Relaxed structures: amorphous Hf71Ba17Al12 oxide

A learned potential made each cell by melting and quenching, and DFT then relaxed it at 0 K.

A cell of the glass, with its volume free (Al4Ba6Hf25O62), relaxed in r2SCAN+rVV10:
97
Lattice="11.1903 0 0 0 11.1903 0 0 0 11.1903" pbc="T T T"
Hf 2.322 5.325 0.254
O 4.503 8.611 0.283
Hf 0.813 8.453 0.514
O 4.12 0.711 0.589
Hf 9.001 6.819 0.752
O 7.162 7.48 0.8
O 3.165 3.547 0.896
O 2.454 9.734 1.192
Hf 2.399 1.707 1.437
O 0.638 5.546 1.396
O 6.736 10.38 1.395
O 8.733 4.957 1.497
Hf 10.51 3.982 1.694
O 6.998 2.098 1.756
O 5.892 4.785 1.796
Hf 5.64 0.759 1.948
O 11.089 9.712 2.011
Ba 9.41 0.619 2.092
O 0.685 2.571 2.126
O 3.292 6.03 2.12
Hf 3.768 8.15 2.162
O 1.671 7.889 2.523
O 9.652 7.342 2.59
Hf 4.117 4.132 2.711
O 4.083 2.066 2.877
O 9.275 2.974 2.941
Hf 7.463 3.732 2.874
Al 1.592 9.886 2.896
O 2.006 0.473 3.003
O 5.422 7.666 3.17
Hf 1.51 6.049 3.549
O 3.363 9.597 3.576
O 2.349 4.12 3.692
O 11.051 4.683 3.771
O 7.619 5.623 3.85
O 5.484 0.182 3.866
Hf 10.297 8.819 3.881
Al 6.048 6.33 4.1
Hf 3.552 0.347 4.341
O 10.824 1.253 4.273
Hf 0.867 2.772 4.329
O 4.914 5.007 4.299
O 9.093 10.438 4.345
Hf 9.51 6.039 4.496
O 0.752 9.72 4.498
O 6.77 2.985 4.588
O 0.136 7.113 4.658
Ba 6.731 9.372 4.881
O 2.723 6.426 5.126
O 8.945 7.839 5.205
O 2.44 1.837 5.354
Hf 9.863 0.452 5.821
O 5.882 6.782 5.853
O 9.384 5.079 6.163
Hf 4.266 5.65 6.2
O 3.468 10.661 6.161
O 0.304 2.977 6.292
O 8.842 2.147 6.396
Hf 6.627 2.836 6.548
Ba 1.786 8.48 6.476
Al 9.877 3.562 6.845
O 4.864 3.849 6.9
O 0.356 11.162 6.948
Hf 1.659 1.374 7.218
O 8.867 10.665 7.313
O 6.244 9.672 7.371
O 5.938 1.162 7.488
O 3.575 6.587 7.842
Ba 7.892 6.936 7.769
Hf 4.584 10.652 7.818
O 7.485 4.004 7.895
O 10.035 3.976 8.547
O 3.097 0.747 8.616
Hf 7.395 11.075 8.563
O 0.69 2.029 8.778
O 3.471 9.268 8.851
O 8.194 1.538 9.465
Ba 4.256 2.997 9.491
Al 0.137 3.439 9.6
Hf 3.976 7.418 9.587
Ba 10.539 11.159 9.563
Hf 8.289 3.56 9.685
O 5.983 7.369 9.677
O 5.545 10.68 9.759
O 1.531 4.394 9.93
O 8.066 9.725 9.908
O 1.186 9.628 10.159
O 8.202 5.679 10.264
O 6.441 3.789 10.473
O 4.27 5.577 10.586
Hf 2.962 10.594 10.553
O 2.253 7.243 10.81
O 10.331 7.801 10.899
O 1.64 0.875 11.045
O 10.19 3.209 10.989
Hf 6.464 9.199 10.992
Hf 6.257 5.652 11.13

A cell of the glass, with its volume free (Al4Ba6Hf25O62), relaxed in r2SCAN+rVV10:
97
Lattice="11.043 0 0 0 11.043 0 0 0 11.043" pbc="T T T"
O 9.894 7.361 0.006
Ba 5.174 3.563 0.262
O 8.465 4.401 0.304
Hf 1.127 2.971 0.587
Hf 10.006 0.767 1.098
O 0.231 4.793 1.133
O 6.076 6.104 1.123
O 6.482 8.848 1.216
O 9.008 9.927 1.167
O 1.117 1.272 1.628
Ba 3.326 10.344 1.594
O 2.643 3.842 1.736
O 1.535 6.928 1.729
O 8.025 1.193 1.758
O 8.365 6.455 1.992
Hf 9.418 4.703 2.182
Hf 7.332 10.317 2.293
O 10.044 2.727 2.365
Hf 6.516 7.38 2.593
O 4.431 7.878 2.596
O 5.501 0.021 2.724
O 5.19 3.761 2.829
Hf 1.413 5.262 2.815
Ba 10.597 8.494 2.909
O 10.173 0.279 3.097
O 1.759 10.391 3.545
Hf 8.568 1.883 3.647
O 10.653 5.575 3.588
O 7.953 8.675 3.56
Hf 3.483 3.244 3.69
O 8.214 4.033 3.678
Hf 0.758 1.24 3.806
O 1.426 3.224 3.928
O 3.021 5.503 4.032
Al 4.096 6.904 3.966
O 3.686 1.341 4.122
O 7.761 0.071 4.196
O 5.775 6.237 4.22
O 6.646 2.189 4.454
Hf 6.345 4.212 4.484
Hf 5.501 0.494 4.694
O 10.076 1.98 5.097
O 1.023 8.158 5.101
O 6.049 9.577 5.067
O 3.722 7.812 5.434
Hf 2.165 9.832 5.444
O 4.44 3.635 5.49
Hf 8.151 9.581 5.527
O 1.11 0.544 5.701
O 10.138 9.899 5.907
Ba 9.891 4.534 5.958
O 4.008 10.39 6.21
O 7.202 4.37 6.298
O 9.058 7.509 6.266
Hf 5.2 8.581 6.586
O 8.29 0.297 6.739
Hf 10.299 0.798 6.756
Ba 3.151 5.672 6.786
Hf 11.006 8.123 6.79
O 5.683 1.301 6.859
Al 4.47 2.588 6.941
O 7.138 9.073 7.242
O 0.529 6.252 7.321
O 6 6.671 7.295
O 1.578 9.319 7.395
O 3.171 1.624 7.595
O 1.207 3.627 7.607
O 9.363 2.357 7.938
Hf 7.836 7.303 7.866
O 4.642 3.88 8.105
Hf 6.468 4.614 8.154
O 0.581 0.786 8.346
Hf 4.214 11.006 8.345
Hf 7.379 1.11 8.364
Al 1.728 2.152 8.435
O 4.53 8.993 8.398
Al 0.943 5.053 8.563
O 8.419 5.452 8.636
O 10.319 8.883 8.632
O 7.221 3.013 9.217
Hf 1.14 9.965 9.329
O 5.702 0.613 9.398
Hf 9.266 3.557 9.599
O 2.136 5.807 9.614
O 8.407 11.037 9.63
O 10.736 4.91 9.719
O 6.111 5.641 9.833
O 7.682 7.973 9.758
O 2.88 10.823 9.803
O 2.173 2.673 10.056
Hf 9.181 9.317 10.286
O 1.649 8.35 10.428
Ba 4.355 7.492 10.586
O 10.339 2.32 10.784
O 10.923 10.489 10.815
Hf 0.723 6.641 10.925
Hf 7.748 6.276 11.003

A cell of the glass, with its volume free (Al4Ba6Hf25O62), relaxed in r2SCAN+rVV10:
97
Lattice="11.05 0 0 0 11.05 0 0 0 11.05" pbc="T T T"
O 11.047 3.522 0.046
Ba 3.157 3.673 0.014
O 5.094 8.364 0.344
O 2.958 10.367 0.27
Ba 9.268 6.413 0.429
Hf 1.016 9.391 0.818
O 1.648 1.739 0.994
O 4.567 1.943 1.304
O 3.596 6.02 1.326
O 7.325 9.353 1.345
Hf 8.652 10.824 1.479
O 7.537 1.49 1.797
Hf 3.145 0.531 1.876
Hf 0.337 2.989 1.935
O 10.365 9.773 1.931
O 10.029 1.405 2.245
O 9.616 4.168 2.206
O 2.123 8.2 2.163
O 0.095 6.362 2.303
O 1.865 4.114 2.589
Hf 2.025 6.146 2.592
O 1.512 10.655 2.714
Ba 5.807 7.865 2.87
Hf 5.148 2.61 3.078
Hf 8.452 2.804 3.123
O 6.761 3.794 3.183
O 4.055 10.158 3.174
O 8.247 6.945 3.467
Hf 10.784 0.043 3.727
O 3.362 1.545 3.693
Hf 9.76 5.82 3.697
O 8.721 10.543 3.688
O 5.968 1.04 3.992
Hf 2.414 9.052 4.018
O 0.425 2.227 4.102
O 4.218 3.919 4.245
O 2.238 6.914 4.427
Al 7.495 0.374 4.556
O 9.272 4.116 4.645
O 0.529 9.473 4.818
Hf 2.524 2.966 4.946
O 8.312 1.836 5.047
O 4.319 8.521 5.046
O 1.023 4.473 5.203
Hf 4.603 10.952 5.173
Al 10.706 3.347 5.308
O 10.614 6.629 5.325
O 6.702 10.317 5.637
O 2.694 10.415 5.558
Al 1.212 6.171 5.681
Ba 9.076 8.551 5.731
O 10.37 0.376 5.794
Ba 6.287 3.685 6.071
O 4.433 1.628 6.189
O 1.732 1.676 6.377
O 3.057 3.873 6.708
Hf 1.084 10.76 6.729
O 10.08 3.199 6.921
Hf 4.697 8.12 6.947
O 5.167 6.112 7.073
O 2.009 6.58 7.18
Hf 9.257 1.358 7.271
O 8.018 5.391 7.326
O 4.775 10.171 7.257
O 6.635 8.222 7.494
O 7.255 1.345 7.691
O 8.76 10.207 7.779
Hf 6.748 10.423 7.776
Hf 3.293 1.991 7.882
O 0.374 8.989 7.892
Hf 3.625 5.214 8.046
O 10.863 0.597 8.305
O 2.428 11.01 8.278
Hf 9.37 4.465 8.491
O 4.517 3.554 8.698
Hf 6.819 6.37 8.699
O 3.748 8.247 8.734
Hf 1.027 7.286 8.934
O 10.593 5.943 8.965
O 1.777 2.638 9.111
O 9.405 2.477 9.179
O 4.422 1.124 9.382
Hf 10.109 9.962 9.359
Hf 3.839 10.301 9.469
O 2.431 5.789 9.594
O 5.086 5.962 9.662
O 6.047 10.176 9.67
O 7.885 4.9 9.801
Hf 0.284 1.845 10.015
O 7.54 7.721 9.992
Ba 6.735 2.137 10.274
O 10.645 8.37 10.458
O 8.706 10.866 10.528
O 1.975 8.076 10.565
O 0.381 10.91 10.626
Hf 3.767 7.111 10.7
Al 6.638 8.98 10.83

A cell of the glass, with its volume free (Al6Ba6Hf25O65), relaxed in r2SCAN+rVV10:
102
Lattice="11.2917 0 0 0 11.2917 0 0 0 11.2917" pbc="T T T"
O 5.951 7.582 0.132
O 2.172 0.797 0.164
Hf 2.126 2.939 0.193
O 1.375 5.005 0.469
O 4.636 5.451 0.53
O 3.952 9.085 0.612
O 9.444 2.729 0.89
O 1.679 9.75 1.244
Hf 6.675 6.096 1.256
Ba 5.114 1.446 1.392
Hf 5.976 9.293 1.352
O 8.529 5.479 1.531
O 10.777 0.344 1.563
O 0.962 2.395 1.746
O 2.914 6.837 1.727
O 10.776 6.795 1.73
O 7.709 8.087 1.822
O 3.225 3.544 1.901
Hf 9.179 10.412 1.858
O 6.096 4.257 2.066
Hf 1.423 0.258 2.166
Hf 1.066 5.898 2.287
O 7.15 10.78 2.299
Hf 10.262 2.256 2.616
Hf 4.177 5.162 2.629
Hf 2.954 8.761 2.636
Hf 9.146 7.033 2.822
O 5.479 6.827 2.863
O 4.647 9.835 2.865
O 3.066 1.211 3.022
O 9.982 9.037 3.05
O 9.082 0.739 3.291
O 0.181 4.208 3.275
O 6.461 1.903 3.61
Hf 2.026 2.891 3.596
O 1.341 7.533 3.684
O 1.756 10.087 3.684
Al 7.442 0.48 3.802
O 0.466 1.429 3.844
O 9.008 3.416 3.814
Hf 7.026 3.837 3.793
O 2.473 5.125 3.862
O 7.758 5.919 4.145
O 4.899 4.158 4.266
O 10.213 6.844 4.549
Al 5.486 7.553 4.536
O 3.723 7.785 4.546
Hf 0.118 9.054 4.489
O 6.573 8.821 4.942
Hf 10.353 4.52 5.035
Ba 4.154 0.166 5.332
O 7.389 0.047 5.477
O 2.111 2.168 5.503
Hf 2.218 6.646 5.477
O 0.256 10.809 5.564
Al 0.463 1.309 5.71
O 10.737 2.819 5.884
O 7.009 4.087 5.858
O 9.732 9.107 5.902
O 0.561 5.511 6.029
Al 7.517 5.917 5.981
O 5.744 6.472 6.015
Hf 5.014 3.979 6.286
O 0.777 8.125 6.26
Hf 7.669 9.574 6.433
O 9.17 5.274 6.507
O 3.395 5.255 6.561
Hf 10.089 7.141 6.609
O 4.796 2.175 6.759
O 8.061 7.438 6.938
Ba 8.31 2.025 7.15
O 2.916 7.628 7.285
Hf 10.88 10.3 7.433
O 0.115 0.973 7.537
Ba 1.594 3.554 7.618
Hf 4.586 6.664 7.795
O 6.407 9.827 7.936
O 9.034 10.672 7.923
O 5.612 4.808 8.135
O 10.561 8.142 8.331
Hf 1.301 7.842 8.531
O 0.985 5.94 8.89
O 0.986 9.976 9.027
O 4.94 8.041 9.217
Al 5.383 9.809 9.356
O 3.855 10.617 9.426
O 8.551 2.788 9.543
O 3.725 5.793 9.483
Ba 8.363 8.321 9.847
O 0.77 3.288 10.043
Hf 5.077 4.43 10.055
Ba 10.323 0.983 10.222
Al 0.4 5.058 10.274
O 10.01 5.418 10.309
O 2.211 8.074 10.284
O 3.978 2.894 10.558
Hf 2.372 10.163 10.577
O 6.908 4.963 10.744
O 6.197 10.225 10.905
Hf 8.739 4.121 10.953
Hf 3.919 7.229 11.034
O 9.203 10.126 11.263

A cell of the glass, with its volume free (Al4Ba6Hf26O64), relaxed in r2SCAN+rVV10:
100
Lattice="11.1756 0 0 0 11.1756 0 0 0 11.1756" pbc="T T T"
O 7.676 6.857 0.011
O 0.265 3.035 0.31
O 8.174 4.32 0.47
O 9.609 8.781 0.482
Al 0.862 6.265 0.551
O 1.082 8.008 0.607
Hf 0.945 0.948 0.817
O 10.344 5.877 0.797
O 7.602 10.511 0.957
Hf 3.864 5.31 1.124
O 4.093 9.452 1.105
Ba 4.726 1.712 1.234
Hf 9.854 3.785 1.432
O 9.249 1.876 1.464
O 1.893 5.329 1.577
Hf 7.087 5.725 1.605
O 0.723 10.682 2.164
O 1.895 1.975 2.323
O 5.171 6.286 2.374
Hf 8.592 9.237 2.353
O 7.538 7.603 2.59
O 6.182 4.05 2.772
O 3.664 4.102 2.885
O 8.546 4.938 2.927
O 10.796 3.534 3.131
Hf 1.599 3.835 3.198
O 10.29 8.682 3.246
Ba 4.87 8.711 3.395
Al 0.707 9.399 3.368
O 5.06 0.176 3.534
Al 4.928 4.99 3.749
O 2.085 8.377 3.848
O 7.931 10.414 3.799
O 1.036 5.687 3.997
Ba 10.212 1.232 4.234
O 7.787 1.954 4.273
Hf 7.519 3.86 4.338
Ba 9.753 6.544 4.579
Ba 2.852 0.624 4.723
Hf 6.556 0.47 4.751
O 4.027 6.183 4.791
O 0.575 10.372 4.899
O 1.774 2.966 4.994
Hf 2.148 6.744 5.106
O 5.96 4.83 5.255
O 8.777 4.252 5.818
O 5.47 1.831 5.946
O 7.42 7.055 6.232
O 4.365 8.261 6.294
Hf 5.546 6.584 6.393
O 6.674 10.496 6.373
O 1.557 5.262 6.559
O 1.229 7.89 6.621
O 9.767 0.113 6.705
Hf 0.131 9.68 6.698
O 9.554 8.629 6.798
O 10.708 2.491 6.852
Hf 1.48 3.245 6.953
O 2.828 1.626 7.114
O 10.233 6.068 7.236
O 2.07 10.318 7.378
Hf 8.214 10.138 7.463
Hf 4.644 2.337 7.648
Hf 9.618 4.117 7.606
Hf 3.037 8.559 7.767
Hf 8.553 7.063 7.94
O 3.05 6.534 8.159
O 3.064 3.793 8.347
Hf 0.874 6.317 8.294
O 5.641 6.442 8.336
Hf 10.227 1.119 8.486
O 0.331 4.234 8.533
O 10.897 10.279 8.613
O 5.631 3.804 8.656
O 8.206 5.177 8.695
O 7.668 8.663 8.675
O 1.006 1.751 8.855
Hf 2.647 0.366 9.03
O 4.536 0.949 9.005
O 8.389 0.17 9.087
O 9.01 2.728 9.072
O 1.432 8.22 9.209
Hf 4.26 5.315 9.304
O 3.787 9.529 9.348
O 10.156 7.391 9.523
Hf 7.205 3.829 9.985
Hf 1.63 3.454 10.08
O 1.375 5.584 10.185
Hf 11.1 9.302 10.352
Ba 6.176 8.87 10.604
O 1.656 10.438 10.693
O 10.452 0.353 10.758
O 2.51 1.587 10.807
O 6.862 2.026 10.805
O 3.457 3.994 10.857
O 3.798 6.836 10.895
Hf 2.854 8.697 11.034
Hf 8.409 0.801 11.147
O 5.731 4.966 11.131
Al 9.371 7.095 11.102
